Relaxed structures: Pm-3n Mo3Ge(100) on Immm V3B4(001)

2 cells of Mo3Ge(100) on 5 of V3B4(001), with [01-1] along [2-10]; the film is strained by −3.1% and −4.9% in the plane and +2.2% along its normal. The learned potential PET-MAD placed the film on the substrate, for up to three pairs of terminations. DFT then relaxed up to 6 Å on each side of the interface, with the rest of the substrate held and the rest of the film rigid, and the same atoms of each slab alone.

The interface (40 B, 10 Ge, 30 Mo and 30 V atoms), relaxed in r2SCAN+rVV10:
110
Lattice="-5.9343 3.0219 0 -2.9671 -6.0437 0 0 0 38.4" pbc="T T F"
V -2.966 -4.535 7.032
V -5.933 -1.513 7.032
V -2.966 -1.513 7.032
V -5.933 1.509 7.032
V -2.966 1.509 7.032
B -7.416 -3.027 7.551
B -4.449 -3.027 7.551
B -7.416 -0.006 7.551
B -4.449 -0.006 7.551
B -1.482 -0.006 7.551
B -5.934 -3.023 8.517
B -2.967 -3.023 8.517
B -5.934 -0.001 8.517
B -2.967 -0.001 8.517
B 0 -0.001 8.517
V -4.451 -4.533 9.417
V -7.418 -1.512 9.417
V -4.451 -1.512 9.417
V -1.484 -1.512 9.417
V -4.451 1.51 9.417
B -5.935 -3.023 10.248
B -2.968 -3.023 10.248
B -5.935 -0.002 10.248
B -2.968 -0.001 10.248
B -0.001 -0.001 10.248
B -7.418 -3.022 11.181
B -4.451 -3.022 11.181
B -1.484 -3.022 11.181
B -4.451 0 11.181
B -1.484 0 11.181
V -2.967 -4.533 11.85
V -5.934 -1.511 11.85
V -2.967 -1.511 11.85
V -5.934 1.511 11.85
V -2.967 1.511 11.85
V -7.418 -3.022 13.49
V -4.451 -3.022 13.49
V -1.484 -3.022 13.49
V -4.451 0 13.49
V -1.484 0 13.49
B -2.967 -4.534 14.157
B -5.935 -1.511 14.159
B -2.969 -1.51 14.157
B -5.932 1.51 14.158
B -2.968 1.511 14.161
B -4.451 -4.531 15.093
B -7.418 -1.513 15.092
B -4.454 -1.508 15.095
B -1.481 -1.511 15.09
B -4.45 1.51 15.099
V -2.969 -3.018 15.943
V -5.929 -3.022 15.969
V -5.94 -0.002 15.965
V -2.964 0 15.95
V -5.934 3.016 15.954
B -4.446 -4.518 16.825
B -7.422 -1.514 16.82
B -4.45 -1.507 16.829
B -1.486 -1.515 16.818
B -4.449 1.499 16.831
B -5.926 -4.515 17.728
B -2.971 -4.543 17.692
B -5.937 -1.508 17.742
B -2.965 -1.492 17.716
B -5.934 1.484 17.75
V -7.424 -3.037 18.445
V -1.533 -3.021 18.416
V -4.434 -0.004 18.448
V -1.479 -0.019 18.409
V -4.415 -2.99 18.464
Mo -2.801 1.424 20.033
Mo -6.164 -1.401 20.05
Mo -5.968 1.558 20.088
Ge -2.977 -4.58 20.254
Mo -2.298 -1.984 21.139
Ge -4.293 -0.094 21.434
Mo -4.582 -2.762 21.566
Mo -7.261 -3.37 21.696
Mo -6.581 -0.743 22.579
Mo -2.012 0.728 22.554
Ge -1.289 -1.496 23.716
Mo -3.13 -3.414 23.91
Ge -5.752 -3.024 23.927
Mo -3.903 -1.145 23.912
Mo -8.362 -2.632 24.007
Mo -4.639 1.129 23.951
Mo -6.497 -0.728 25.149
Mo -2.056 0.733 25.129
Ge -2.792 -4.528 26.431
Mo -6.872 -3.396 26.43
Mo -4.647 -2.639 26.43
Mo -2.422 -1.885 26.43
Ge -4.275 0.005 26.431
Mo -6.13 1.893 26.43
Mo -6.501 -0.75 27.719
Mo -2.05 0.761 27.719
Mo -3.161 -3.396 28.915
Ge -5.757 -3.016 28.862
Mo -8.357 -2.632 28.919
Ge -1.306 -1.505 28.862
Mo -3.906 -1.121 28.919
Mo -4.644 1.137 28.915
Mo -6.5 -0.749 30.336
Mo -2.05 0.761 30.336
Mo -6.865 -3.394 31.235
Mo -4.657 -2.643 31.232
Mo -2.414 -1.883 31.235
Mo -6.14 1.89 31.232
Ge -2.795 -4.529 31.475
Ge -4.278 0.004 31.475

The strained slab of Pm-3n Mo3Ge(100) alone (10 Ge and 30 Mo atoms), relaxed in r2SCAN+rVV10:
40
Lattice="-5.9343 3.0219 0 -2.9671 -6.0437 0 0 0 25.6" pbc="T T F"
Mo -6.508 -0.789 7.192
Mo -1.987 0.731 7.192
Ge -4.248 -0.026 7.972
Ge -2.765 -4.558 8.189
Mo -6.836 -3.442 8.338
Mo -4.629 -2.654 8.336
Mo -2.395 -1.904 8.343
Mo -6.103 1.852 8.342
Mo -6.465 -0.779 9.557
Mo -2.033 0.726 9.557
Mo -3.133 -3.434 10.807
Ge -5.732 -3.048 10.829
Mo -8.332 -2.663 10.806
Ge -1.281 -1.537 10.832
Mo -3.883 -1.146 10.791
Mo -4.615 1.092 10.791
Mo -6.476 -0.783 12.107
Mo -2.021 0.73 12.107
Ge -2.765 -4.559 13.347
Mo -6.846 -3.427 13.347
Mo -4.62 -2.671 13.347
Mo -2.395 -1.916 13.347
Ge -4.248 -0.027 13.347
Mo -6.104 1.862 13.347
Mo -6.474 -0.782 14.635
Mo -2.023 0.729 14.635
Mo -3.134 -3.427 15.832
Ge -5.73 -3.048 15.778
Mo -8.33 -2.664 15.835
Ge -1.279 -1.537 15.778
Mo -3.88 -1.153 15.835
Mo -4.617 1.106 15.832
Mo -6.474 -0.781 17.252
Mo -2.023 0.73 17.252
Mo -4.63 -2.675 18.149
Mo -6.114 1.858 18.149
Mo -6.838 -3.426 18.151
Mo -2.387 -1.915 18.151
Ge -2.768 -4.561 18.392
Ge -4.252 -0.028 18.392

The interface (40 B, 10 Ge, 30 Mo and 30 V atoms), relaxed in r2SCAN+rVV10:
110
Lattice="-5.9343 3.0219 0 -2.9671 -6.0437 0 0 0 38.4" pbc="T T F"
V -2.966 -4.535 6.921
V -5.933 -1.513 6.921
V -2.966 -1.513 6.921
V -5.933 1.509 6.921
V -2.966 1.509 6.921
B -7.416 -3.027 7.44
B -4.449 -3.027 7.44
B -7.416 -0.006 7.44
B -4.449 -0.006 7.44
B -1.482 -0.006 7.44
B -5.934 -3.023 8.407
B -2.967 -3.023 8.407
B -5.934 -0.001 8.407
B -2.967 -0.001 8.407
B 0 -0.001 8.407
V -4.451 -4.533 9.306
V -7.418 -1.512 9.306
V -4.451 -1.512 9.306
V -1.484 -1.512 9.306
V -4.451 1.51 9.306
B -5.935 -3.023 10.137
B -2.968 -3.023 10.137
B -5.935 -0.002 10.137
B -2.968 -0.001 10.137
B -0.001 -0.001 10.137
B -7.418 -3.022 11.07
B -4.451 -3.022 11.07
B -1.484 -3.022 11.07
B -4.451 0 11.07
B -1.484 0 11.07
V -2.967 -4.533 11.74
V -5.934 -1.511 11.74
V -2.967 -1.511 11.74
V -5.934 1.511 11.74
V -2.967 1.511 11.74
V -7.418 -3.022 13.379
V -4.451 -3.022 13.379
V -1.484 -3.022 13.379
V -4.451 0 13.379
V -1.484 0 13.379
B -2.967 -4.531 14.048
B -5.934 -1.511 14.05
B -2.966 -1.513 14.049
B -5.937 1.514 14.048
B -2.964 1.508 14.048
B -4.446 -4.536 14.987
B -7.422 -1.511 14.982
B -4.445 -1.511 14.982
B -1.487 -1.508 14.988
B -4.45 1.511 14.97
V -2.967 -6.037 15.843
V -5.928 -3.03 15.823
V -5.938 0.008 15.824
V -2.966 -0.007 15.844
V -2.966 -3.022 15.856
B -4.44 -4.544 16.727
B -7.426 -1.494 16.713
B -4.439 -1.528 16.715
B -1.492 -1.501 16.728
B -4.45 1.511 16.699
B -5.932 -1.511 17.579
B -5.927 1.54 17.595
B -2.971 1.481 17.594
B -2.958 -4.523 17.694
B -2.972 -1.523 17.695
V -7.366 -3.006 18.259
V -4.489 -3.035 18.29
V -7.376 0.01 18.29
V -4.499 -0.013 18.266
V -1.483 0.001 18.316
Ge -5.926 -1.522 20.072
Mo -2.694 -4.235 20.205
Mo -3.22 -1.834 20.207
Mo -7.816 -3.45 20.65
Ge -1.469 -0.017 20.726
Mo -4.023 0.397 20.66
Mo -5.192 -3.696 21.498
Mo -6.652 0.643 21.498
Ge -2.953 -3.037 22.8
Mo -7.029 -1.889 22.891
Mo -4.811 -1.163 22.895
Mo -3.315 -5.664 23.025
Mo -2.59 -0.41 23.026
Ge -4.437 1.497 23.036
Mo -5.149 -3.776 24.137
Mo -6.69 0.723 24.136
Mo -2.583 -4.17 25.462
Mo -7.774 -3.414 25.462
Mo -3.323 -1.903 25.462
Ge -5.92 -1.527 25.463
Ge -1.469 -0.016 25.463
Mo -4.067 0.362 25.462
Mo -5.176 -3.794 26.694
Mo -6.66 0.739 26.694
Ge -2.95 -3.036 27.917
Ge -4.433 1.496 27.917
Mo -3.335 -5.687 27.993
Mo -7.022 -1.901 27.995
Mo -4.819 -1.154 27.993
Mo -2.572 -0.39 27.995
Mo -5.176 -3.794 29.208
Mo -6.66 0.739 29.208
Mo -2.591 -4.165 30.36
Mo -7.769 -3.421 30.362
Mo -3.318 -1.91 30.362
Mo -4.074 0.368 30.36
Ge -5.925 -1.526 30.826
Ge -1.474 -0.015 30.826
Mo -5.179 -3.79 31.574
Mo -6.663 0.743 31.574

The strained slab of Pm-3n Mo3Ge(100) alone (10 Ge and 30 Mo atoms), relaxed in r2SCAN+rVV10:
40
Lattice="-5.9343 3.0219 0 -2.9671 -6.0437 0 0 0 25.6" pbc="T T F"
Ge -5.906 -1.528 7.066
Ge -1.455 -0.017 7.066
Mo -2.573 -4.166 7.397
Mo -7.755 -3.422 7.397
Mo -3.304 -1.911 7.397
Mo -4.056 0.366 7.397
Mo -5.164 -3.794 8.283
Mo -6.647 0.738 8.283
Mo -3.322 -5.686 9.728
Mo -7.006 -1.902 9.728
Mo -4.806 -1.154 9.728
Mo -2.555 -0.391 9.728
Ge -2.938 -3.039 9.781
Ge -4.422 1.494 9.781
Mo -5.164 -3.794 10.937
Mo -6.647 0.739 10.937
Mo -2.569 -4.172 12.263
Mo -7.759 -3.416 12.263
Mo -3.309 -1.905 12.263
Ge -5.905 -1.528 12.264
Ge -1.455 -0.017 12.264
Mo -4.052 0.361 12.263
Mo -5.162 -3.795 13.495
Mo -6.646 0.737 13.495
Ge -2.935 -3.038 14.718
Ge -4.419 1.495 14.718
Mo -3.321 -5.688 14.794
Mo -7.008 -1.903 14.796
Mo -4.804 -1.156 14.794
Mo -2.557 -0.392 14.796
Mo -5.162 -3.796 16.009
Mo -6.646 0.737 16.009
Mo -2.576 -4.167 17.162
Mo -7.755 -3.422 17.163
Mo -3.304 -1.911 17.163
Mo -4.06 0.366 17.162
Ge -5.91 -1.528 17.628
Ge -1.46 -0.017 17.628
Mo -5.165 -3.792 18.375
Mo -6.649 0.741 18.375
